Relaxed surfaces of LuGdAlGaO6 (P-1)

Miller indices refer to the conventional cell with roughly a = 5.2 Å, b = 5.4 Å, c = 7.5 Å, alpha = 90.0°, beta = 90.0°, gamma = 90.5°. A slab's termination, or an adsorbate's site, needn't be the most stable one. Unless it was free, the lattice is the bulk crystal's, which may come from another functional.

A (-112) slab (8 Al, 8 Ga, 8 Gd, 8 Lu and 48 O atoms), relaxed in r2SCAN:
80
Lattice="7.5086 0 0 -0.3084 10.6085 0 0 0 25.5144" pbc="T T F"
O 5.879 2.213 7.797
O 2.038 0.406 7.887
O 1.996 5.708 7.874
O 5.224 7.547 7.874
O -0.238 9.397 8.284
Lu 0.069 1.106 8.601
Gd 3.921 1.248 8.629
Gd 7.189 6.713 8.714
O 3.581 3.517 8.818
Ga 5.599 3.782 8.812
Al 1.808 4.234 8.845
O -0.124 4.464 8.8
Lu 3.456 6.817 8.911
Ga 5.459 9.106 8.894
Al 1.513 9.494 8.876
O 3.45 9.322 9.081
O 1.479 7.783 9.658
O 5.923 0.246 9.809
O 1.305 2.532 9.757
O 5.087 5.528 9.802
O 5.961 8.101 10.422
O 5.714 2.918 10.522
O 2.074 5.045 10.463
O 1.148 10.351 10.451
O 3.684 1.34 10.907
Lu 3.778 3.806 11.202
Gd 0.104 3.879 11.314
Al 5.514 1.312 11.437
Ga 1.786 1.382 11.435
Al 5.415 6.613 11.387
Ga 1.655 6.69 11.408
O 3.569 7.178 11.361
O 7.267 6.134 11.464
Gd 3.141 9.422 11.51
Lu 7.012 9.504 11.702
O 7.367 1.339 11.903
O 5.029 10.302 12.377
O 2.113 3.007 12.477
O 4.934 5.137 12.496
O 1.197 8.293 12.479
O 2.261 0.222 13.019
O 5.082 2.352 13.037
O 5.689 7.674 13.036
O 1.857 5.665 13.137
O 7.336 4.02 13.611
Lu -0.126 6.463 13.813
Gd 3.745 6.545 14.006
O 7.128 9.834 14.049
Al 1.68 4.047 14.078
Ga 5.408 3.977 14.08
Ga 5.231 9.277 14.107
Al 1.471 9.354 14.128
Gd 7.09 1.479 14.201
O 3.317 8.789 14.153
Lu 3.416 1.553 14.313
O 3.51 4.019 14.607
O 1.48 2.441 14.992
O 5.12 0.314 15.052
O 5.738 5.616 15.063
O 0.925 7.867 15.092
O 1.271 5.113 15.705
O 1.799 10.44 15.713
O 5.89 2.827 15.757
O 5.406 8.184 15.856
O 3.436 6.645 16.434
Al 5.373 6.474 16.639
Ga 1.427 6.862 16.62
Lu 3.43 9.151 16.604
O 7.318 0.895 16.714
Al 5.387 1.125 16.67
Ga 1.596 1.577 16.703
O 3.613 1.842 16.696
Gd 7.204 9.254 16.802
Gd 3.273 4.111 16.886
Lu 7.125 4.254 16.914
O 7.124 6.571 17.231
O 5.156 4.953 17.627
O 1.662 8.42 17.641
O 4.891 10.26 17.64
O 1.315 3.146 17.717

A (11-2) slab (8 Al, 8 Ga, 8 Gd, 8 Lu and 48 O atoms), relaxed in r2SCAN:
80
Lattice="7.5493 0 0 0.3182 10.5875 0 0 0 25.6226" pbc="T T F"
O 5.932 10.174 7.831
O 1.85 3.003 7.903
O 5.89 4.861 7.91
O 1.925 8.407 7.972
O 4 6.871 8.339
Gd 4.046 9.164 8.541
Lu 7.685 9.195 8.781
O 0.225 0.835 8.902
Ga 5.748 1.14 8.887
Al 1.994 1.569 8.92
O 3.938 1.78 8.859
Lu 4.121 3.979 8.926
Gd 0.301 4.174 8.859
Ga 5.784 6.45 8.921
Al 2.242 6.874 8.918
O 0.264 6.677 9.166
O 2.367 5.143 9.658
O 6.205 2.862 9.866
O 5.698 8.224 9.861
O 2.801 10.513 9.911
O 5.325 5.384 10.421
O 1.772 2.411 10.518
O 2.505 7.686 10.514
O 5.487 0.287 10.595
O 0.37 9.297 10.969
Gd 7.544 1.18 11.305
Lu 3.65 1.218 11.367
Al 5.911 3.974 11.447
O 0.198 4.585 11.394
O 4.02 3.432 11.458
Ga 2.086 4.037 11.471
Lu 0.639 6.769 11.545
Ga 2.307 9.321 11.485
Al 6.077 9.258 11.491
Gd 4.258 6.841 11.735
O 4.232 9.267 12.026
O 6.371 7.625 12.414
O 2.524 5.597 12.547
O 1.722 0.334 12.55
O 6.359 2.57 12.613
O 1.814 8.068 13.011
O 5.649 5.041 13.076
O 6.451 10.304 13.073
O 1.802 3.013 13.209
O 3.941 1.371 13.598
Gd 3.914 3.797 13.888
Ga 5.866 1.317 14.138
Al 2.095 1.38 14.133
Lu 7.533 3.869 14.077
O 0.425 6.053 14.229
Ga 6.086 6.601 14.152
Al 2.261 6.664 14.176
O 4.152 7.206 14.166
Lu 4.523 9.42 14.256
Gd 0.628 9.458 14.318
O 0.253 1.341 14.655
O 2.685 10.351 15.029
O 5.667 2.952 15.11
O 6.4 8.227 15.105
O 2.848 5.254 15.202
O 5.372 0.125 15.712
O 2.474 2.414 15.763
O 1.967 7.776 15.757
O 5.806 5.495 15.966
O 0.359 3.961 16.457
Al 5.931 3.764 16.705
Ga 2.389 4.188 16.702
Lu 4.051 6.659 16.696
Al 6.179 9.069 16.703
Ga 2.425 9.498 16.736
O 0.398 9.803 16.721
Lu 0.488 1.443 16.842
Gd 0.323 6.465 16.764
O 4.235 8.857 16.764
Gd 4.127 1.474 17.081
O 4.172 3.767 17.284
O 6.247 2.231 17.651
O 2.283 5.777 17.713
O 6.324 7.635 17.722
O 2.241 0.464 17.793

A (112) slab (8 Al, 8 Ga, 8 Gd, 8 Lu and 48 O atoms), relaxed in r2SCAN with the first 32 atoms held:
80
Lattice="7.5493 0 0 -0.3067 10.5797 0 0 0 25.7357" pbc="T T F"
O 0.105 3.934 10.984
Gd -0.021 1.49 11.348
Lu 3.63 1.412 11.422
Al 1.971 3.935 11.544
Ga 5.746 3.935 11.544
O -0.018 8.677 11.541
Al 1.818 9.225 11.544
Ga 5.593 9.225 11.544
O 3.654 9.773 11.548
Gd 3.963 6.38 11.741
Lu 0.312 6.458 11.667
O 3.838 3.935 12.105
O 1.692 2.38 12.596
O 6.033 5.615 12.557
O 2.247 7.666 12.575
O 6.366 0.13 12.752
O 1.507 5.082 12.984
O 6.182 2.832 13.139
O 5.32 8.126 13.161
O 1.534 10.177 13.179
O 4.036 1.276 13.631
Gd 3.603 9.412 13.995
Lu 7.254 9.333 14.069
Ga 2.127 1.277 14.191
Al 5.902 1.277 14.191
O 3.913 6.019 14.187
Ga 1.974 6.567 14.191
Al 5.749 6.567 14.191
O 0.035 7.115 14.195
Lu 4.243 3.8 14.313
Gd 0.345 3.722 14.387
O 0.219 1.277 14.752
O 1.59 10.144 7.904
O 5.567 3.024 7.967
O 1.582 4.818 7.965
O 5.611 8.328 8.007
O 3.774 6.407 8.39
Gd 3.711 4.09 8.62
Lu 7.334 4.056 8.821
O 4.01 0.875 8.892
Ga 1.985 1.093 8.915
O 0.114 1.818 8.942
Ga 1.922 6.406 8.945
Al 5.728 1.52 8.978
Al 5.483 6.807 8.993
Gd -0.014 9.066 8.954
Lu 3.841 9.254 8.958
O -0.149 6.6 9.24
O 2.069 8.158 9.817
O 5.381 5.078 9.874
O 5.881 10.411 9.869
O 2.464 2.77 10.028
O 5.043 7.795 10.431
O 1.754 0.198 10.601
O 5.464 2.296 10.607
O 2.201 5.488 10.584
O 2.409 2.916 15.129
O 6.119 5.014 15.135
O 5.366 10.303 15.152
O 2.523 7.997 15.305
O 5.409 2.442 15.708
O 2.493 0.134 15.861
O 1.685 5.381 15.867
O 5.498 7.634 15.919
O 0.166 9.192 16.496
Al 2.084 8.984 16.742
O 0.21 3.394 16.794
Al 2.146 3.692 16.757
Ga 5.888 4.119 16.821
O 3.863 4.337 16.844
Lu 3.726 6.537 16.778
Gd 0.031 6.725 16.782
Ga 5.644 9.385 16.791
Lu 0.539 1.156 16.914
Gd 4.162 1.121 17.115
O 3.792 9.385 17.346
O 1.956 7.463 17.729
O 6.291 0.394 17.771
O 2.306 2.188 17.768
O 5.977 5.647 17.832

A (010) slab (4 Al, 4 Ga, 4 Gd, 4 Lu and 24 O atoms), relaxed in r2SCAN with the first 16 atoms held:
40
Lattice="5.2119 0 0 0.0001 7.4653 0 0 0 25.7655" pbc="T T F"
Gd 2.486 1.856 11.181
O 0.424 5.628 11.311
Ga 5.168 3.724 11.506
Al 5.168 7.457 11.506
O 4.699 1.82 11.702
Gd 2.638 5.592 11.831
O 1.477 0.342 12.586
O 1.526 3.353 12.642
O 4.156 7.058 13.123
O 4.099 4.112 13.17
Lu 0.029 1.856 13.884
O 2.006 5.551 14.097
Al 2.547 3.721 14.223
Ga 2.547 7.454 14.223
O 3.089 1.891 14.349
Lu 5.065 5.586 14.562
O 4.335 7.318 7.905
O 4.277 3.896 7.957
Lu 5.034 1.882 8.537
O 2.072 5.541 8.597
O 2.893 1.909 8.798
Ga 2.704 7.349 8.847
Al 2.719 3.822 8.89
Lu 5.174 5.592 9.005
O 1.015 0.382 9.848
O 1.054 3.361 9.793
O 3.571 4.033 10.476
O 3.632 7.154 10.505
O 0.919 0.362 15.224
O 0.983 3.346 15.198
O 3.586 4.098 15.857
O 3.621 7.106 15.911
Gd 2.479 1.852 16.735
Al 0.047 0.085 16.786
Ga 0.032 3.606 16.829
O 0.228 5.637 16.82
O 4.667 1.799 17.143
Gd 2.425 5.607 17.31
O 1.539 0.127 17.823
O 1.585 3.602 17.887

A (-112) slab (12 Al, 12 Ga, 12 Gd, 12 Lu and 72 O atoms), relaxed in r2SCAN with the first 48 atoms held:
120
Lattice="7.5086 0 0 -0.3084 10.6085 0 0 0 30.8224" pbc="T T F"
O 5.061 10.326 12.397
O 2.114 2.986 12.501
O 4.932 5.141 12.517
O 1.179 8.283 12.506
O 2.262 0.218 12.998
O 5.081 2.373 13.013
O 5.708 7.684 13.009
O 1.825 5.642 13.117
O 7.319 4.014 13.584
Lu -0.128 6.46 13.874
Gd 3.729 6.549 13.966
Al 1.642 4.019 14.084
Ga 5.396 4.019 14.084
O 3.336 8.813 14.099
Al 1.487 9.324 14.084
Ga 5.242 9.324 14.084
O 7.148 9.834 14.069
Gd 7.063 1.489 14.202
Lu 3.411 1.578 14.294
O 3.473 4.025 14.585
O 1.458 2.397 15.051
O 5.084 0.354 15.16
O 5.711 5.665 15.155
O 1.021 7.82 15.17
O 5.859 2.898 15.652
O 1.169 5.053 15.667
O 1.796 10.364 15.663
O 5.422 8.322 15.771
O 3.408 6.694 16.238
Lu 3.469 9.14 16.528
Gd -0.182 9.229 16.62
Ga 1.639 1.395 16.738
Al 5.393 1.395 16.738
O 3.545 1.905 16.723
Ga 1.484 6.699 16.738
Al 5.239 6.699 16.738
O 7.241 0.884 16.753
Gd 3.151 4.169 16.856
Lu 7.008 4.258 16.948
O 7.07 6.704 17.239
O 5.055 5.076 17.705
O 1.173 3.034 17.813
O 1.8 8.345 17.809
O 4.618 10.5 17.824
O 5.702 2.435 18.317
O 1.948 5.577 18.306
O 4.766 7.732 18.321
O 1.819 0.393 18.425
O 5.878 2.202 7.797
O 2.037 0.399 7.887
O 1.995 5.707 7.882
O 5.224 7.533 7.875
O -0.239 9.394 8.284
Lu 0.068 1.101 8.602
Gd 3.918 1.245 8.628
Gd 7.189 6.703 8.724
O 3.585 3.513 8.815
Ga 5.597 3.777 8.808
Al 1.813 4.228 8.845
O -0.124 4.455 8.792
Lu 3.457 6.809 8.923
Ga 5.457 9.1 8.882
Al 1.513 9.487 8.875
O 3.452 9.317 9.078
O 1.477 7.781 9.67
O 5.927 0.24 9.819
O 1.311 2.524 9.757
O 5.083 5.522 9.817
O 5.946 8.106 10.417
O 5.718 2.921 10.515
O 2.08 5.033 10.464
O 1.155 10.341 10.452
O 3.69 1.333 10.905
Lu 3.785 3.8 11.216
Gd 0.11 3.882 11.311
Al 5.525 1.325 11.432
Ga 1.785 1.376 11.434
O 7.263 6.133 11.445
Al 5.426 6.618 11.395
Ga 1.643 6.677 11.416
O 3.56 7.175 11.368
Gd 3.161 9.425 11.506
Lu 7.014 9.494 11.689
O 7.372 1.341 11.907
O 7.017 9.377 18.916
Lu 7.375 1.224 19.133
Gd 3.72 1.293 19.316
Ga 5.237 4.041 19.406
Al 1.454 4.1 19.427
O 7.126 4.585 19.378
Ga 5.095 9.342 19.389
Al 1.356 9.393 19.39
O 3.32 3.543 19.454
Gd 6.77 6.836 19.511
Lu 3.096 6.918 19.606
O 3.19 9.385 19.917
O 1.162 7.797 20.307
O 5.725 0.377 20.371
O 0.934 2.612 20.406
O 4.8 5.685 20.359
O 1.797 5.195 21.006
O 0.953 10.478 21.004
O 5.57 8.194 21.065
O 5.403 2.937 21.153
O 3.428 1.401 21.744
Al 5.367 1.23 21.947
Ga 1.423 1.618 21.94
Lu 3.423 3.909 21.899
O 7.004 6.263 22.03
Al 5.067 6.49 21.978
Ga 1.283 6.941 22.015
O 3.295 7.205 22.008
Gd 7.199 4.015 22.099
Gd 2.962 9.473 22.194
Lu 6.812 9.617 22.221
O 7.119 1.324 22.539
O 1.656 3.184 22.948
O 4.885 5.011 22.941
O 4.843 10.319 22.936
O 1.002 8.515 23.026
